Relaxed structures: P-6m2 MoP(10-10) on Pmn21 Cu2ZnSiS4(110)

6 cells of MoP(10-10) on 1 of Cu2ZnSiS4(110), with [0001] along [001]; the film is strained by +0.0% and −4.1% in the plane and +1.9% along its normal. The learned potential PET-MAD placed the film on the substrate, for up to three pairs of terminations. DFT then relaxed up to 6 Å on each side of the interface, with the rest of the substrate held and the rest of the film rigid, and the same atoms of each slab alone.

The interface (16 Cu, 30 Mo, 30 P, 32 S, 8 Si and 8 Zn atoms), relaxed in r2SCAN+rVV10:
124
Lattice="6.0986 0 0 0 9.6847 0 0 0 46.08" pbc="T T F"
S 3.768 2.814 6.85
S 0.771 5.22 7.358
Zn 5.893 3.181 7.53
Cu 2.88 4.635 7.779
S 3.729 9.221 7.938
S 0.944 1.41 8.349
Si 3.114 1.481 8.397
Cu 5.805 9.257 8.609
S 4.022 5.851 9.247
Si 0.067 5.767 9.295
S 0.847 7.716 9.697
Cu 3.129 7.932 9.681
Cu 6.082 2.218 10.281
S 3.796 2.167 10.354
S 0.742 4.353 10.768
Zn 3.09 4.367 10.786
Zn 0.041 8.439 11.771
S 3.818 8.405 11.784
Cu 3.031 0.831 12.068
S 0.771 0.943 12.108
Cu 6.08 5.018 12.816
S 3.82 5.072 12.922
S 0.954 7.02 13.322
Si 3.094 7.062 13.274
Si 0.045 1.554 14.034
S 4.003 1.596 13.987
S 0.771 3.543 14.387
Cu 3.031 3.598 14.493
S 3.82 7.673 15.201
Cu 6.08 7.785 15.241
S 0.752 0.226 15.549
Zn 3.087 0.194 15.585
Zn 0.037 4.214 16.524
S 3.802 4.182 16.561
Cu 3.031 6.308 16.868
S 0.771 6.42 16.908
Cu 6.08 0.81 17.616
S 3.82 0.864 17.722
S 0.954 2.812 18.123
Si 3.094 2.854 18.075
Si 0.045 7.031 18.835
S 4.003 7.073 18.787
S 0.771 9.02 19.188
Cu 3.031 9.075 19.294
S 3.832 3.473 19.991
Cu 6.091 3.604 20.024
S 0.759 5.723 20.371
Zn 3.103 5.671 20.421
Zn 0.043 0.027 21.32
S 3.807 0.016 21.323
Cu 3.044 2.141 21.695
S 0.781 2.245 21.692
Cu 0.002 6.26 22.48
S 3.822 6.295 22.581
Si 3.13 8.298 22.795
S 0.981 8.295 22.898
S 4.025 3.096 23.536
Si 0.074 3.026 23.568
S 0.848 4.893 24.093
Cu 3.114 4.946 24.629
S 3.919 8.951 24.65
Zn 3.205 1.449 24.892
S 0.783 1.498 24.948
Cu 0.097 8.947 24.874
P 3.497 5.132 26.882
P 0.456 8.378 27.016
P 3.503 1.906 27.125
P 0.45 5.132 27.095
P 0.465 1.9 27.18
P 3.491 8.39 27.202
Mo 5.032 3.547 28.147
Mo 1.973 6.734 28.119
Mo 5.025 6.734 28.118
Mo 1.984 0.277 28.235
Mo 5.03 0.284 28.225
Mo 1.979 3.558 28.16
P 0.454 3.534 30.022
P 3.506 3.537 30.02
P 0.454 6.748 29.996
P 3.503 6.744 29.997
P 0.454 0.294 30.073
P 3.507 0.297 30.08
Mo 1.982 1.922 31
Mo 5.03 1.922 31
Mo 1.979 5.145 30.996
Mo 5.029 5.143 30.992
Mo 1.979 8.353 31
Mo 5.03 8.354 30.997
P 0.456 1.912 32.883
P 3.505 1.912 32.883
P 0.456 5.14 32.883
P 3.505 5.14 32.883
P 0.456 8.368 32.883
P 3.505 8.368 32.883
Mo 1.981 0.297 33.841
Mo 5.03 0.297 33.841
Mo 1.981 3.526 33.841
Mo 5.03 3.526 33.841
Mo 1.981 6.754 33.841
Mo 5.03 6.754 33.841
P 0.454 0.3 35.726
P 3.504 0.3 35.726
P 0.454 3.528 35.726
P 3.504 3.528 35.726
P 0.454 6.756 35.726
P 3.504 6.756 35.726
Mo 1.98 1.912 36.687
Mo 5.03 1.912 36.687
Mo 1.98 5.14 36.687
Mo 5.03 5.14 36.687
Mo 1.98 8.368 36.687
Mo 5.03 8.368 36.687
P 0.456 1.908 38.602
P 3.506 1.908 38.602
P 0.456 5.136 38.602
P 3.506 5.136 38.602
P 0.456 8.365 38.602
P 3.506 8.365 38.602
Mo 1.981 0.295 39.362
Mo 5.03 0.295 39.362
Mo 1.981 3.523 39.362
Mo 5.03 3.523 39.362
Mo 1.981 6.752 39.362
Mo 5.03 6.752 39.362

The strained slab of P-6m2 MoP(10-10) alone (30 Mo and 30 P atoms), relaxed in r2SCAN+rVV10:
60
Lattice="6.0986 0 0 0 9.6847 0 0 0 25.6" pbc="T T F"
P 0.475 1.911 6.608
P 3.525 1.911 6.608
P 0.475 5.139 6.608
P 3.525 5.139 6.608
P 0.475 8.367 6.608
P 3.525 8.367 6.608
Mo 2 0.297 7.701
Mo 5.049 0.297 7.701
Mo 2 3.525 7.701
Mo 5.049 3.525 7.701
Mo 2 6.753 7.701
Mo 5.049 6.753 7.701
P 0.475 0.297 9.552
P 3.525 0.297 9.552
P 0.475 3.525 9.552
P 3.525 3.525 9.552
P 0.475 6.753 9.552
P 3.525 6.753 9.552
Mo 2 1.911 10.519
Mo 5.049 1.911 10.519
Mo 2 5.139 10.519
Mo 5.049 5.139 10.519
Mo 2 8.367 10.519
Mo 5.049 8.367 10.519
P 0.475 1.911 12.406
P 3.525 1.911 12.406
P 0.475 5.14 12.406
P 3.525 5.14 12.406
P 0.475 8.368 12.406
P 3.525 8.368 12.406
Mo 2 0.297 13.364
Mo 5.049 0.297 13.364
Mo 2 3.525 13.364
Mo 5.049 3.525 13.364
Mo 2 6.753 13.364
Mo 5.049 6.753 13.364
P 0.474 0.299 15.249
P 3.523 0.299 15.249
P 0.474 3.527 15.249
P 3.523 3.527 15.249
P 0.474 6.756 15.249
P 3.523 6.756 15.249
Mo 2 1.912 16.21
Mo 5.049 1.912 16.21
Mo 2 5.14 16.21
Mo 5.049 5.14 16.21
Mo 2 8.368 16.21
Mo 5.049 8.368 16.21
P 0.476 1.908 18.125
P 3.525 1.908 18.125
P 0.476 5.136 18.125
P 3.525 5.136 18.125
P 0.476 8.364 18.125
P 3.525 8.364 18.125
Mo 2 0.295 18.885
Mo 5.049 0.295 18.885
Mo 2 3.523 18.885
Mo 5.049 3.523 18.885
Mo 2 6.751 18.885
Mo 5.049 6.751 18.885
